Relaxed surfaces of AlCuPd2 (Fm-3m)

Miller indices refer to the conventional cell with roughly a = 6.0 Å. A slab's termination, or an adsorbate's site, needn't be the most stable one. Unless it was free, the lattice is the bulk crystal's, which may come from another functional.

A (110) slab (7 Al, 7 Cu and 14 Pd atoms), relaxed in r2SCAN:
28
Lattice="4.2506 0 0 0 6.0113 0 0 0 27.0319" pbc="T T F"
Cu 0 3.006 7.096
Al 0 0 7.172
Pd 2.125 1.478 7.219
Pd 2.125 4.534 7.219
Cu 2.125 0 9.296
Pd 0 1.522 9.274
Al 2.125 3.006 9.257
Pd 0 4.489 9.274
Al 0 0 11.366
Pd 2.125 1.509 11.403
Cu 0 3.006 11.405
Pd 2.125 4.503 11.403
Cu 2.125 0 13.516
Pd 0 1.491 13.516
Al 2.125 3.006 13.516
Pd 0 4.52 13.516
Pd 2.125 1.509 15.629
Cu 0 3.006 15.627
Pd 2.125 4.503 15.629
Al 0 0 15.666
Cu 2.125 0 17.736
Pd 0 1.522 17.758
Al 2.125 3.006 17.775
Pd 0 4.489 17.758
Pd 2.125 1.478 19.813
Pd 2.125 4.534 19.813
Al 0 0 19.86
Cu 0 3.006 19.936

A (331) slab (16 Al, 16 Cu and 32 Pd atoms), relaxed in r2SCAN:
64
Lattice="4.2506 0 0 0 18.5281 0 0 0 25.3127" pbc="T T F"
Cu 0 2.824 7.291
Pd 2.125 1.362 7.649
Pd 0 10.609 7.628
Al 2.125 9.237 7.912
Al 0 18.47 7.919
Pd 0 7.787 8.248
Pd 2.125 17.057 8.266
Cu 2.125 6.323 8.447
Cu 0 15.585 8.483
Pd 0 4.865 8.902
Pd 2.125 14.152 8.935
Al 2.125 3.453 9.099
Al 0 12.705 9.13
Pd 2.125 11.287 9.491
Pd 0 1.948 9.633
Cu 0 9.758 9.936
Cu 2.125 0.445 9.981
Pd 2.125 8.268 10.261
Pd 0 17.516 10.29
Al 0 6.824 10.57
Al 2.125 16.06 10.598
Pd 2.125 5.366 10.897
Pd 0 14.615 10.935
Cu 0 3.915 11.313
Cu 2.125 13.154 11.29
Pd 2.125 2.454 11.603
Pd 0 11.721 11.62
Al 2.125 10.255 11.921
Al 0 0.955 12.004
Pd 0 8.79 12.308
Pd 2.125 17.999 12.35
Cu 2.125 7.327 12.639
Cu 0 16.564 12.674
Pd 0 5.892 12.963
Pd 2.125 15.102 13.004
Al 2.125 4.409 13.309
Al 0 13.636 13.392
Pd 0 2.909 13.71
Pd 2.125 12.17 13.693
Cu 2.125 1.449 13.999
Cu 0 10.738 14.022
Pd 2.125 9.276 14.378
Pd 0 18.526 14.416
Al 0 7.832 14.715
Al 2.125 17.068 14.743
Pd 2.125 6.375 15.022
Pd 0 15.623 15.052
Cu 0 4.919 15.332
Cu 2.125 14.133 15.377
Pd 2.125 3.415 15.68
Pd 0 12.605 15.821
Al 0 1.911 16.213
Al 2.125 11.187 16.183
Pd 2.125 0.498 16.41
Pd 0 9.74 16.378
Cu 2.125 8.307 16.83
Cu 0 17.569 16.866
Pd 0 6.835 17.047
Pd 2.125 16.105 17.065
Al 2.125 5.421 17.394
Al 0 14.655 17.401
Pd 0 4.001 17.664
Pd 2.125 13.282 17.685
Cu 2.125 2.539 18.022

A (111) slab (4 Al, 4 Cu and 8 Pd atoms), relaxed in r2SCAN with the first 6 atoms held:
16
Lattice="4.2506 0 0 -2.1253 3.6812 0 0 0 27.2948" pbc="T T F"
Pd 0 0 11.478
Al 0 2.454 12.346
Pd 2.125 1.227 13.214
Cu 0 0 14.081
Pd 0 2.454 14.949
Al 2.125 1.227 15.817
Cu 0 2.454 7.263
Pd 2.125 1.227 8.097
Al 0 0 8.804
Pd 0 2.454 9.778
Cu 2.125 1.227 10.645
Pd 0 0 16.66
Cu 0 2.454 17.519
Pd 2.125 1.227 18.461
Al 0 0 19.283
Pd 0 2.454 19.997

A (221) slab (11 Al, 11 Cu and 22 Pd atoms), relaxed in r2SCAN:
44
Lattice="4.2506 0 0 0 12.7519 0 0 0 25.3007" pbc="T T F"
Pd 2.125 1.31 7.328
Al 0 12.718 7.748
Cu 2.125 6.334 7.762
Pd 2.125 11.332 8.232
Pd 0 4.926 8.306
Al 2.125 3.522 8.649
Cu 0 9.908 8.559
Pd 0 2.154 9.123
Pd 2.125 8.526 9.141
Al 0 7.147 9.497
Cu 2.125 0.702 9.714
Pd 2.125 5.675 10.183
Pd 0 12.017 10.188
Al 2.125 10.619 10.648
Cu 0 4.212 10.735
Pd 0 9.22 11.113
Pd 2.125 2.824 11.197
Cu 2.125 7.825 11.622
Al 0 1.41 11.651
Pd 0 6.415 12.076
Pd 2.125 12.743 12.172
Al 2.125 4.959 12.65
Cu 0 11.335 12.65
Pd 2.125 9.927 13.129
Pd 0 3.503 13.224
Al 0 8.508 13.65
Cu 2.125 2.093 13.679
Pd 2.125 7.095 14.103
Pd 0 0.698 14.187
Cu 0 5.706 14.566
Al 2.125 12.051 14.653
Pd 2.125 4.244 15.118
Pd 0 10.653 15.112
Cu 2.125 9.216 15.587
Al 0 2.771 15.804
Pd 2.125 1.392 16.16
Pd 0 7.765 16.178
Cu 0 0.01 16.742
Al 2.125 6.396 16.652
Pd 0 4.992 16.994
Pd 2.125 11.338 17.069
Cu 2.125 3.584 17.539
Al 0 9.952 17.553
Pd 2.125 8.608 17.973
